Relaxed point defects in Cd7ZnTe8 (F-43m)

Each is one defect in a periodic cell, named by the atoms that it adds and removes. Nearby atoms may have rearranged, and its site needn't be the most stable one. Unless it was free, the lattice is the bulk crystal's, which may come from another functional.

Ge in place of one Te atom (Cd28GeTe31Zn4, charge +2), loosely relaxed in HSE06:
64
Lattice="0 12.9239 0 -12.9239 0 0 0 0 12.9239" pbc="T T T"
Cd -9.849 3.442 -0.001
Zn -0.084 6.526 0.003
Cd -3.225 9.735 0.038
Te -4.726 4.977 1.539
Te -8.014 8.149 1.504
Te -1.626 1.608 1.595
Te -11.528 4.981 1.591
Te -1.557 8.086 1.579
Te -11.279 11.354 1.627
Te -4.895 11.399 1.62
Te -8.494 2.245 2.287
Cd -5.843 2.945 2.922
Cd -9.526 6.445 3.02
Cd -0.041 3.201 3.237
Cd -12.812 9.656 3.249
Cd -6.501 9.718 3.231
Cd -3.128 6.519 3.29
Cd -3.094 12.88 3.276
Cd -9.879 12.912 3.457
Ge -8.926 4.125 4.081
Te -11.153 7.986 4.778
Te -1.569 4.876 4.883
Te -4.936 8.024 4.887
Te -8.088 11.323 4.865
Te -1.513 11.274 4.925
Te -11.611 1.495 5.014
Te -4.723 1.547 4.951
Cd -9.683 3.072 6.359
Cd -9.731 9.712 6.449
Cd -3.117 3.271 6.517
Cd -12.805 6.478 6.46
Cd -3.224 9.672 6.452
Cd -6.452 12.868 6.497
Zn -0.132 12.855 6.569
Zn -6.129 6.827 6.851
Te -11.201 4.79 8.014
Te -4.905 4.877 8.048
Te -1.575 8.052 8.036
Te -11.394 11.351 8.035
Te -8.066 1.592 8.057
Te -1.566 1.561 8.109
Te -8.063 8.048 8.067
Te -4.817 11.293 8.103
Cd -9.719 0.017 9.647
Cd -3.244 0.028 9.735
Cd -12.818 3.225 9.676
Cd -6.516 3.231 9.691
Cd -9.73 6.443 9.721
Cd -3.171 6.447 9.672
Cd -6.474 9.711 9.703
Cd -0.003 9.676 9.7
Te -8.079 4.857 11.332
Te -1.483 4.921 11.316
Te -4.778 8.119 11.266
Te -1.618 11.314 11.316
Te -8.054 11.374 11.343
Te -11.252 1.614 11.362
Te -4.914 1.62 11.392
Te -11.401 8.005 11.385
Zn -6.103 12.561 12.564
Cd -6.424 6.523 12.818
Cd -3.124 3.283 12.866
Cd -9.744 9.712 12.891
Cd -12.922 12.923 12.913

Ge in place of one Te atom (Cd28GeTe31Zn4, charge +1, atomic moments summing to 0.5 μB), relaxed in HSE06:
64
Lattice="0 12.9239 0 -12.9239 0 0 0 0 12.9239" pbc="T T T"
Cd -3.228 9.715 0.02
Cd -9.834 3.385 0.059
Te -4.717 4.95 1.533
Te -11.557 4.996 1.537
Te -1.599 1.609 1.605
Te -8.064 8.094 1.576
Te -1.546 8.087 1.557
Te -11.277 11.335 1.622
Te -4.904 11.373 1.606
Te -8.444 2.185 2.222
Cd -9.547 6.29 3.089
Cd -0.002 3.235 3.247
Cd -3.139 6.515 3.243
Cd -12.823 9.655 3.249
Cd -6.533 9.717 3.234
Cd -3.138 12.906 3.24
Cd -6.045 3.367 3.312
Cd -9.864 0.04 3.397
Ge -8.571 4.11 4.146
Te -11.159 7.977 4.769
Te -4.738 1.573 4.927
Te -1.592 4.884 4.879
Te -4.93 8.024 4.87
Te -1.536 11.292 4.9
Te -8.093 11.353 4.86
Te -11.597 1.497 5.009
Cd -9.63 3.095 6.285
Cd -9.72 9.708 6.422
Cd -3.214 9.67 6.436
Cd -3.126 3.242 6.505
Cd -12.808 6.472 6.454
Cd -6.447 12.912 6.494
Zn -0.107 12.856 6.529
Zn -6.141 6.8 6.81
Te -11.188 4.78 7.991
Te -4.915 4.865 8.034
Te -8.061 8.034 8.046
Te -1.581 8.05 8.04
Te -11.387 11.348 8.019
Te -8.077 1.598 8.076
Te -1.543 1.553 8.092
Te -4.822 11.288 8.084
Cd -9.715 0.009 9.659
Cd -3.234 0.024 9.706
Cd -12.823 3.244 9.663
Cd -6.535 3.238 9.709
Cd -9.723 6.423 9.713
Cd -3.197 6.444 9.665
Cd -12.921 9.682 9.69
Cd -6.479 9.708 9.692
Te -11.26 1.621 11.345
Te -1.524 4.905 11.303
Te -4.81 8.098 11.272
Te -1.618 11.313 11.31
Te -4.911 1.6 11.373
Te -8.092 4.853 11.36
Te -11.396 8.002 11.367
Te -8.052 11.364 11.363
Zn -6.139 12.605 12.609
Cd -3.136 3.236 12.882
Cd -6.44 6.516 12.88
Zn -0.094 6.509 12.893
Cd -9.726 9.674 12.915
Cd -12.908 12.921 12.91

Ge in place of one Te atom (Cd28GeTe31Zn4, atomic moments summing to 1 μB), loosely relaxed in HSE06:
64
Lattice="0 12.9239 0 -12.9239 0 0 0 0 12.9239" pbc="T T T"
Cd -12.921 0.002 0.005
Cd -9.688 3.235 0.007
Cd -3.226 9.697 0.015
Te -1.533 8.013 1.543
Te -4.91 11.39 1.544
Te -8.025 1.564 1.569
Te -1.627 1.62 1.613
Te -11.359 4.899 1.569
Te -11.303 11.296 1.613
Te -4.873 4.851 1.653
Te -8.071 8.05 1.655
Cd -9.696 0.016 3.232
Cd -3.243 0.008 3.235
Cd -12.906 3.226 3.232
Cd -3.208 6.486 3.224
Cd -12.915 9.68 3.235
Cd -6.437 9.715 3.225
Cd -6.51 3.245 3.274
Cd -9.678 6.413 3.274
Te -1.612 4.845 4.848
Te -8.078 11.311 4.848
Te -11.408 1.514 4.898
Te -4.868 1.632 4.878
Te -11.291 8.055 4.878
Te -4.848 8.074 4.884
Te -1.542 11.381 4.901
Ge -7.973 4.95 5.027
Cd -9.651 3.272 6.21
Zn -6.448 6.476 6.269
Cd -6.489 0.011 6.49
Cd -3.227 3.252 6.496
Cd -12.912 6.435 6.49
Cd -9.671 9.696 6.496
Cd -3.2 9.723 6.458
Zn -0.004 12.92 6.473
Te -1.554 1.552 8.021
Te -8.125 1.666 8.031
Te -11.257 4.799 8.031
Te -4.929 4.944 7.975
Te -7.98 7.994 7.975
Te -11.371 11.369 8.02
Te -1.609 8.074 8.085
Te -4.849 11.314 8.084
Cd -6.454 3.247 9.646
Cd -9.676 6.469 9.646
Cd -9.68 0.007 9.674
Cd -3.238 0.029 9.701
Cd -12.916 3.243 9.674
Cd -3.238 6.437 9.68
Cd -12.893 9.686 9.701
Cd -6.486 9.685 9.68
Te -11.309 1.614 11.311
Te -8.076 4.847 11.302
Te -4.846 8.077 11.31
Te -1.614 11.309 11.308
Te -4.938 1.566 11.364
Te -1.553 4.904 11.375
Te -11.356 7.986 11.364
Te -8.019 11.371 11.375
Zn -6.466 0.008 12.921
Cd -3.25 3.236 12.91
Zn -12.915 6.458 12.92
Cd -6.462 6.461 12.919
Cd -9.686 9.672 12.911

Ge in place of one Te atom (Cd28GeTe31Zn4, charge -1, atomic moments summing to 0.5 μB), loosely relaxed in HSE06:
64
Lattice="0 12.9239 0 -12.9239 0 0 0 0 12.9239" pbc="T T T"
Zn -6.467 0.006 0.012
Cd -0.007 -0.001 0.013
Zn -12.922 6.463 0.009
Cd -3.226 9.71 0.029
Te -8.03 1.564 1.541
Te -11.363 4.899 1.54
Te -1.622 1.623 1.628
Te -4.85 4.854 1.613
Te -1.547 8.016 1.563
Te -8.072 8.077 1.608
Te -11.306 11.304 1.625
Te -4.914 11.383 1.57
Cd -9.701 0.042 3.245
Cd -12.879 3.228 3.243
Cd -6.719 3.477 3.231
Cd -9.413 6.172 3.217
Cd -3.247 6.494 3.243
Cd -6.434 9.674 3.243
Cd -3.274 0.043 3.26
Cd -12.877 9.644 3.26
Te -4.956 1.729 4.787
Te -1.613 4.848 4.844
Te -11.181 7.957 4.768
Te -8.076 11.312 4.845
Te -4.912 8.012 4.942
Te -1.546 11.375 4.883
Te -11.368 1.556 4.954
Ge -7.982 4.937 5.073
Cd -9.557 3.351 6.334
Zn -6.536 6.35 6.395
Cd -12.865 6.466 6.441
Cd -9.684 9.648 6.449
Cd -3.222 9.704 6.421
Cd -6.459 0.044 6.455
Cd -3.259 3.236 6.457
Zn -0.001 12.922 6.451
Te -1.57 1.553 7.997
Te -4.886 4.914 8.04
Te -8 8.021 8.026
Te -11.366 11.349 7.988
Te -8.102 1.617 8.086
Te -11.298 4.818 8.077
Te -1.593 8.083 8.051
Te -4.842 11.321 8.064
Cd -3.234 0.029 9.688
Cd -6.442 3.228 9.674
Cd -0.024 3.242 9.673
Cd -9.696 6.483 9.668
Cd -3.204 6.461 9.68
Cd -12.897 9.695 9.682
Cd -6.478 9.71 9.681
Cd -9.689 12.894 9.675
Te -11.333 1.592 11.286
Te -8.076 4.849 11.304
Te -4.824 8.102 11.294
Te -1.617 11.308 11.303
Te -4.918 1.546 11.383
Te -1.55 4.911 11.379
Te -11.381 8.008 11.376
Te -8.017 11.372 11.38
Cd -9.713 3.22 12.901
Cd -3.235 3.238 12.906
Cd -6.441 6.484 12.906
Cd -9.693 9.691 12.903

Ge in place of one Te atom (Cd28GeTe31Zn4, charge -2), relaxed in HSE06:
64
Lattice="0 12.9239 0 -12.9239 0 0 0 0 12.9239" pbc="T T T"
Zn -6.469 0.002 0.005
Cd -9.685 3.242 0.036
Zn -12.92 6.454 0.006
Cd -6.46 6.463 0.04
Cd -3.232 9.692 0.009
Te -7.979 1.562 1.551
Te -1.612 1.62 1.613
Te -4.856 4.8 1.623
Te -11.36 4.947 1.554
Te -1.561 8.012 1.552
Te -8.122 8.071 1.621
Te -11.305 11.312 1.612
Te -4.911 11.362 1.552
Cd -9.685 0.056 3.224
Cd -12.866 3.238 3.225
Cd -3.269 6.473 3.222
Cd -6.449 9.655 3.223
Cd -0.01 9.693 3.23
Cd -3.227 12.912 3.23
Cd -6.645 3.39 3.404
Cd -9.518 6.275 3.403
Te -4.841 1.611 4.812
Te -1.613 4.849 4.84
Te -11.307 8.078 4.808
Te -8.075 11.311 4.841
Te -11.362 1.562 4.942
Ge -7.973 4.942 4.907
Te -4.924 7.999 4.933
Te -1.547 11.375 4.91
Cd -9.511 3.421 6.239
Zn -6.618 6.301 6.331
Zn -12.914 0.009 6.447
Cd -3.24 9.685 6.406
Cd -6.454 0.036 6.463
Cd -3.251 3.229 6.461
Cd -12.89 6.474 6.459
Cd -9.696 9.671 6.459
Te -1.545 1.557 8.012
Te -4.897 4.916 8.018
Te -8.007 8.022 8.014
Te -11.366 11.377 8.012
Te -8.106 1.637 8.057
Te -11.291 4.823 8.057
Te -1.619 8.084 8.075
Te -4.84 11.305 8.076
Cd -9.663 0.005 9.674
Cd -3.228 0.028 9.678
Cd -6.439 3.225 9.66
Cd -12.918 3.259 9.675
Cd -3.231 6.437 9.683
Cd -9.697 6.484 9.66
Cd -12.896 9.695 9.678
Cd -6.486 9.689 9.68
Te -11.303 1.62 11.304
Te -8.074 4.849 11.301
Te -4.849 8.074 11.309
Te -1.614 11.309 11.304
Te -4.909 1.543 11.373
Te -1.546 4.911 11.369
Te -11.38 8.014 11.372
Te -8.011 11.376 11.368
Cd -12.914 0.01 12.921
Cd -3.233 3.251 12.903
Cd -9.674 9.692 12.901
